Relaxed structures from a DFT study of a Ga dangling bond (backed by two As and one O) near the interface of Al2O3 on cation-terminated In0.5Ga0.5As(001)

They can include metastable forms and reference structures, such as a clean host or a free molecule. Learned potentials proposed many of the starting structures, and made any amorphous part.

A reaction's end (Al58As48Ga28H3In28O99, net moment 1 μB), relaxed in HSE06:
264
Lattice="11.849 0 0 0 11.7451 0 0.4268 0.5867 31.418" pbc="T T T"
In 0.476 0.11 0.021
In 6.523 5.621 -0.002
Ga 9.099 3.143 0.092
O 7.805 10.679 0.127
In 5.942 0.084 0.312
H 5.972 1.861 0.267
In 11.389 6.66 0.28
Ga 2.562 3.255 0.359
Ga 2.927 9.173 0.826
Ga 8.903 9.319 0.809
As 4.409 4.643 1.472
As 10.272 4.725 1.661
As 7.522 7.454 1.735
As 7.843 1.846 1.834
As 1.563 7.462 1.8
As 1.597 1.609 1.898
As 10.565 10.733 1.863
As 4.45 10.604 2.016
In 5.953 3.228 3.101
Ga 3.101 6.033 3.144
In 11.862 3.22 3.166
Ga 8.894 6.075 3.241
Ga 9.127 0.278 3.314
In 6.012 8.94 3.288
In 0.099 9.085 3.308
Ga 3.022 0.312 3.404
As 1.697 4.621 4.636
As 4.477 1.772 4.727
As 7.534 4.626 4.703
As 4.347 7.544 4.707
As 10.316 7.558 4.682
As 7.646 10.505 4.653
As 10.345 1.819 4.785
As 1.693 10.516 4.799
In 6.054 0.228 6.149
In 0.111 6.115 6.126
In 0.09 0.285 6.208
Ga 3.06 3.206 6.164
Ga 8.924 3.219 6.213
In 5.991 6.127 6.179
Ga 3.043 9.041 6.219
Ga 8.978 9.051 6.155
As 10.347 4.675 7.629
As 7.595 7.611 7.633
As 4.439 10.528 7.635
As 10.329 10.531 7.629
As 7.595 1.714 7.664
As 1.702 1.75 7.652
As 4.406 4.663 7.651
As 1.663 7.582 7.655
Ga 8.98 0.249 9.114
Ga 3.066 0.26 9.097
In 6.004 3.2 9.122
In 11.928 3.201 9.117
Ga 3.045 6.125 9.108
Ga 8.985 6.149 9.086
In 6.01 9.07 9.129
In 11.914 9.068 9.108
As 4.415 1.73 10.581
As 10.351 1.713 10.586
As 1.66 4.697 10.576
As 7.619 4.693 10.559
As 4.424 7.568 10.58
As 10.345 7.583 10.587
As 7.613 10.534 10.586
As 1.663 10.551 10.551
In 6.055 0.303 12.045
Ga 3.032 3.224 12.006
Ga 8.993 3.23 12.017
Ga 3.01 9.042 11.977
Ga 8.965 9.041 12.04
In 11.944 0.254 12.082
In 6.051 6.144 12.083
In 11.943 6.147 12.099
As 4.4 10.51 13.368
As 1.655 1.821 13.495
As 7.63 1.817 13.5
As 4.419 4.656 13.491
As 10.322 10.49 13.503
As 10.363 4.646 13.552
As 7.65 7.592 13.584
As 1.667 7.654 13.559
Ga 3.08 0.279 14.764
Ga 8.997 0.298 14.898
Ga 3.061 6.129 14.938
In 5.994 9.15 14.903
In 5.973 3.204 15.016
In 11.936 3.229 15.109
Ga 9.024 6.076 15.071
In 11.816 9.01 15.074
As 1.607 10.717 16.225
As 4.512 1.482 16.343
As 7.464 10.774 16.314
As 4.508 7.574 16.38
As 10.376 1.599 16.495
As 7.643 4.559 16.528
As 1.77 4.722 16.491
As 10.396 7.449 16.68
Ga 2.911 9.067 17.417
Ga 8.772 9.123 17.503
Ga 3.078 2.925 17.636
In 6.425 6.464 17.799
In 0.425 0.513 18.025
Ga 8.877 2.833 18.006
O 1.538 8.021 18.16
In 6.101 0.407 18.291
In 0.511 6.209 18.31
O 7.388 8.18 18.388
O 1.625 2.145 18.584
O 7.861 1.507 18.928
O 4.348 3.351 18.942
H 9.648 3.73 19.016
O 2.848 10.033 19.092
O 8.778 10.174 19.119
O 3.384 6.034 19.512
O 4.364 0.72 19.601
Al 1.383 9.006 19.594
O 5.759 10.278 19.671
O 0.735 4.641 19.758
Al 4.593 4.854 19.791
O 6.08 5.851 19.78
Al 7.247 9.316 19.758
O 11.539 9.362 19.845
O 11.68 11.787 19.947
Al 1.174 2.977 20.073
Al 10.223 10.659 20.134
Al 4.07 10.809 20.151
O 11.817 6.976 20.46
Al 4.403 2.267 20.579
Al 8.051 1.49 20.75
O 11.498 2.517 20.827
O 6.308 2.22 20.896
O 2.299 8.34 20.949
Al 3.122 6.828 20.994
O 9.612 0.502 21.116
O 2.627 2.954 21.082
Al 0.481 5.53 21.244
O 7.228 8.223 21.186
Al 11.046 8.357 21.335
O 4.785 4.035 21.369
Al 6.228 6.728 21.351
O 9.626 9.545 21.402
O 8.607 3.109 21.494
Al 11.464 0.863 21.641
O 3.229 10.641 21.802
Al 6.746 3.7 21.904
O 7.385 11.946 21.911
Al 10.332 3.294 21.953
O 2.145 5.677 21.983
O 4.582 6.949 21.97
O 4.337 1.219 22.172
O 10.992 4.921 22.235
O 6.964 5.451 22.34
O 1.288 0.941 22.398
Al 3.09 4.1 22.43
O 9.938 7.403 22.464
Al 8.534 8.561 22.484
O 0.377 9.06 22.521
Al 2.192 9.27 22.467
Al 6.023 1.109 22.594
Al 9.018 11.506 22.804
Al 2.912 12.127 22.833
O 10.904 11.446 23.02
O 11.051 2.323 23.256
O 6.567 2.706 23.349
Al 10.316 6.046 23.493
O 1.641 3.76 23.61
O 2.916 8.114 23.623
O 4.183 4.785 23.669
O 8.586 9.97 23.654
Al 1.085 2.069 23.81
Al 3.837 6.581 23.788
O 7.641 7.693 23.815
Al 11.843 10.23 23.813
O 8.882 1.173 23.948
Al 7.318 5.995 24.026
O 1.825 10.337 24.062
O 8.984 5.186 24.231
O 6.211 0.462 24.34
O 2.823 1.293 24.379
O 11.787 6.369 24.445
Al 7.37 1.775 24.588
Al 1.22 5.119 24.732
O 5.308 6.819 24.722
Al 10.351 1.695 24.913
Al 8.207 8.944 25.082
Al 2.434 8.985 25.088
Al 5.061 4.696 25.213
O 6.827 4.8 25.227
O 2.666 5.952 25.249
O 11.057 9.567 25.236
O 12.131 1.495 25.265
O 6.385 9.538 25.371
O 9.503 7.568 25.539
Al 8.559 4.154 25.704
Al 11.43 7.781 25.703
O 10.26 3.379 25.781
Al 6.099 11.223 25.803
Al 3.705 1.495 25.924
O 4.625 3.071 25.913
Al 5.427 8.159 25.893
O 7.859 2.532 26.045
O 1.275 8.324 26.205
O 3.757 8.759 26.206
O 9.776 0.51 26.268
O 1.061 4.328 26.317
O 4.595 11.798 26.498
O 8.626 9.7 26.678
Al 10.315 10.525 26.688
Al 0.801 1.089 26.876
O 4.57 5.385 26.881
Al 2.652 5.124 27.023
Al 9.391 6.667 27.048
Al 11.442 3.68 27.084
O 11.155 6.593 27.058
O 6.605 7.46 27.068
O 12.126 11.213 27.065
O 6.979 12.041 27.134
O 2.445 1.534 27.192
Al 8.471 1.283 27.345
O 8.737 5.057 27.252
Al 2.624 8.106 27.585
Al 4.885 3.679 27.669
O 11.551 2.09 27.871
O 1.933 6.471 27.981
Al 7.652 8.849 28.014
Al 5.619 6.335 28.113
O 3.163 3.857 28.213
O 10.845 9.469 28.198
O 5 2.092 28.33
Al 5.427 12.108 28.263
Al 12.124 6.226 28.45
O 4.183 7.557 28.393
O 6.071 9.672 28.393
O 8.782 2.667 28.518
O 6.277 4.622 28.474
O 8.881 7.484 28.46
Al 12.235 10.43 28.604
Al 8.016 4.218 28.708
O 11.748 4.518 28.683
O 1.989 9.55 28.672
O 9.236 12.063 28.806
Al 3.186 2.04 28.913
O 3.77 11.927 29.141
Al 10.568 1.404 29.213
Al 10.003 8.501 29.444
Al 5.209 8.561 29.406
O 8.447 9.523 29.516
O 6.184 7.106 29.746
O 11.454 7.213 29.685
Al 3.064 10.503 29.732
O 11.724 11.751 29.726
O 6.501 11.965 29.73
Al 8.072 11.179 29.77
O 1.621 2.099 29.883
Al 0.602 3.524 30.003
O 8.313 4.732 30.442
H 4.895 2.933 30.531
O 10.851 2.685 30.555
O 3.954 2.755 30.594
O 4.201 9.39 30.561
O 1.468 4.602 31.074
O 10.415 8.826 31.179
O 2.173 10.8 31.221
